SrGa2H6 (R3m)

SrGa2H6 was derived from RaB2H6 (R3m; itself a constructed crystal) by replacing B by Ga, then replacing Ra by Sr.

Method
Structure relaxed by r2SCAN+D3(BJ) in a DFT program. Also run on that structure: the hybrid RS-DDH+SOC. Relaxed separately: the hybrid HSE06+D3(BJ) and rVV10.

Computing times, on virtual CPUs of a shared AMD EPYC server
Method | k-points | One run
r2SCAN+D3(BJ) | 6×6×6 | 68 s on 1 CPU
rVV10 | 6×6×6 | 29 s on 1 CPU
r2SCAN+rVV10 | 6×6×6 | 18 s on 1 CPU
HSE06+D3(BJ) | 3×3×3 | 39 s on 1 CPU
RS-DDH+SOC | 4×4×4 | 2.3 min on 4 CPUs
One run is the wall time to compute the 9-atom cell from scratch, at fixed geometry with those k-points, plus any analysis of its bands, orbitals and charges, which differs between methods. One run of RS-DDH+SOC leaves out the run for its permittivity. Semilocal runs correct the energies, forces and stresses of HSE06+D3(BJ) for a coarse k-mesh, and a single run's time leaves them out.

HSE06+D3(BJ): In tests on layered crystals, this functional made a layer's own lattice about 1% too small, and put the layers about 3% too close. RS-DDH is a range-separated dielectric-dependent hybrid on PBE, with a quarter of exact exchange within the Thomas-Fermi range and a share 1/ε∞ beyond it. By the cell's electronic permittivity in r2SCAN, 1/ε∞ is 26.8%. The HSE06+D3(BJ) k-mesh is coarse, which can put its gap about 0.05 eV off.

Structure
data_SrGa2H6
_symmetry_space_group_name_H-M 'R3m'
_symmetry_Int_Tables_number 160
_cell_length_a 4.997
_cell_length_b 4.997
_cell_length_c 18.379
_cell_angle_alpha 90
_cell_angle_beta 90
_cell_angle_gamma 120
loop_
_atom_site_label
_atom_site_fract_x
_atom_site_fract_y
_atom_site_fract_z
H1 0.5065 0.013 0.0913
H2 0.1725 0.345 0.2346
Ga1 0 0 0.2613
Ga2 0 0 0.3989
Sr1 0 0 0.997

Stability
At 0 K, r2SCAN+D3(BJ) finds it unstable, with imaginary vibration at the zone centre (down to 454i cm⁻¹).

Properties
Band gap (eV): r2SCAN+D3(BJ) gives 2.84, HSE06+D3(BJ) gives 3.05, rVV10 gives 2.21, RS-DDH+SOC gives 4.04
Formation energy (eV/atom): r2SCAN+D3(BJ) gives −0.094, HSE06+D3(BJ) gives −0.047, rVV10 gives −0.040
Volume per atom (Å³): r2SCAN+D3(BJ) gives 14.72, HSE06+D3(BJ) gives 14.05, rVV10 gives 14.82
Harmonic-mean electron mass (m_e): r2SCAN+D3(BJ) gives 0.595, HSE06+D3(BJ) gives 0.520, rVV10 gives 0.550
Highest TO phonon at Γ (cm⁻¹): r2SCAN+D3(BJ) gives 1882, HSE06+D3(BJ) gives 1879, rVV10 gives 1795

In r2SCAN+D3(BJ) the gap is direct; the valence edge is mainly Ga p and H s.